Relaxed crystal structures

BiAsO3 (P21/m), relaxed in HSE06:
{"group": "P2_1/m", "cell": {"a": 4.644, "b": 5.524, "c": 6.586, "beta": 115.5}, "sites": [["Bi", "2e", 0.272, 0.25, 0.7163], ["As", "2e", 0.0143, 0.25, 0.1307], ["O", "2e", 0.3639, 0.25, 0.0887], ["O", "4f", 0.0999, 0.0145, 0.3327]]}

BiAsO3 (P21/c), relaxed in HSE06:
{"group": "P2_1/c", "cell": {"a": 4.574, "b": 12.826, "c": 6.803, "beta": 125.22}, "sites": [["Bi", "4e", 0.1695, 0.1463, 0.1621], ["As", "4e", 0.2761, 0.0867, 0.7337], ["O", "4e", 0.0289, 0.5807, 0.6861], ["O", "4e", 0.1138, 0.1967, 0.5407], ["O", "4e", 0.392, 0.6462, 0.4873]]}

BiAsO3 (P213), relaxed in HSE06:
{"group": "P2_13", "cell": {"a": 7.07}, "sites": [["Bi", "4a", 0.0757, 0.0757, 0.0757], ["As", "4a", 0.4321, 0.4321, 0.4321], ["O", "12b", 0.3308, 0.6476, 0.5085]]}

NaBi4Mg2O4F9 (I4/mmm), relaxed in HSE06:
{"group": "I4/mmm", "cell": {"a": 3.821, "c": 36.024}, "sites": [["Na", "2b", 0, 0, 0.5], ["F", "2a", 0, 0, 0], ["Mg", "4e", 0, 0, 0.0545], ["F", "8g", 0, 0.5, 0.0551], ["F", "4e", 0, 0, 0.1105], ["Bi", "4e", 0, 0, 0.3691], ["O", "8g", 0, 0.5, 0.1655], ["Bi", "4e", 0, 0, 0.2001], ["F", "4e", 0, 0, 0.2752]]}

NaBi4Mg2O4F9 (Cmc21), relaxed in HSE06:
{"group": "Cmc2_1", "cell": {"a": 36.483, "b": 5.428, "c": 5.418}, "sites": [["Na", "4a", 0, 0.2293, 0.4592], ["F", "4a", 0, 0.3517, 0.0307], ["Mg", "8b", 0.0521, 0.2566, 0.0009], ["F", "8b", 0.0641, 0.4516, 0.2982], ["F", "8b", 0.0421, 0.9627, 0.2159], ["F", "8b", 0.1055, 0.1774, 0.9785], ["Bi", "8b", 0.1298, 0.2326, 0.5269], ["O", "8b", 0.165, 0.0087, 0.2642], ["O", "8b", 0.1637, 0.5075, 0.2637], ["Bi", "8b", 0.1989, 0.2701, 0.0363], ["F", "8b", 0.2257, 0.3167, 0.4529]]}

NaBi4Mg2O4F9 (Cmc21), relaxed in HSEsol:
{"group": "Cmc2_1", "cell": {"a": 35.905, "b": 5.355, "c": 5.34}, "sites": [["Na", "4a", 0, 0.2313, 0.4599], ["F", "4a", 0, 0.3489, 0.0332], ["Mg", "8b", 0.0525, 0.2561, 0.0029], ["F", "8b", 0.064, 0.4463, 0.3061], ["F", "8b", 0.0429, 0.9588, 0.2138], ["F", "8b", 0.1066, 0.1861, 0.9859], ["Bi", "8b", 0.1297, 0.2362, 0.512], ["O", "8b", 0.1656, 0.0043, 0.2571], ["O", "8b", 0.1637, 0.5037, 0.2558], ["Bi", "8b", 0.1996, 0.2661, 0.0205], ["F", "8b", 0.225, 0.3051, 0.4642]]}

NaBi4Mg2O4F9 (C2/c), relaxed in HSE06:
{"group": "C2/c", "cell": {"a": 36.594, "b": 5.455, "c": 5.442, "beta": 89.43}, "sites": [["Na", "4e", 0, 0.2265, 0.75], ["F", "4e", 0, 0.3547, 0.25], ["Mg", "8f", 0.0519, 0.2565, 0.2448], ["F", "8f", 0.0646, 0.5261, 0.4679], ["F", "8f", 0.0417, 1.0148, 0.5087], ["F", "8f", 0.1054, 0.174, 0.2381], ["Bi", "8f", 0.1301, 0.2322, 0.8019], ["O", "8f", 0.1652, 0.0088, 0.5271], ["O", "8f", 0.1636, 0.5083, 0.5289], ["Bi", "8f", 0.1988, 0.2706, 0.3036], ["F", "8f", 0.2254, 0.3165, 0.7106]]}

NaBi4Mg2O4F9 (Cc), relaxed in HSE06:
{"group": "Cc", "cell": {"a": 36.253, "b": 5.457, "c": 5.424, "beta": 90.83}, "sites": [["Mg", "4a", 0, 0.25, 0], ["F", "4a", 0.0126, 0.4647, 0.2834], ["F", "4a", 0.9904, 0.9601, 0.2086], ["F", "4a", 0.0536, 0.1777, 0.9865], ["F", "4a", 0.9466, 0.3238, 0.9967], ["Bi", "4a", 0.0757, 0.2373, 0.5301], ["Bi", "4a", 0.9209, 0.2669, 0.5445], ["O", "4a", 0.112, 0.0044, 0.2726], ["O", "4a", 0.1094, 0.5025, 0.2715], ["O", "4a", 0.8877, -0.0074, 0.2752], ["O", "4a", 0.886, 0.4934, 0.2745], ["Bi", "4a", 0.1447, 0.2634, 0.0413], ["Bi", "4a", 0.8516, 0.2298, 0.0449], ["Mg", "4a", 0.2241, 0.2486, 0.4977], ["F", "4a", 0.1698, 0.3133, 0.4934], ["F", "4a", 0.2773, 0.1712, 0.4712], ["F", "4a", 0.2326, 0.4638, 0.7807], ["F", "4a", 0.2146, 0.9537, 0.6978], ["Na", "4a", 0.2686, 0.2366, 1.0424], ["F", "4a", 0.327, 0.3184, 0.9638]]}
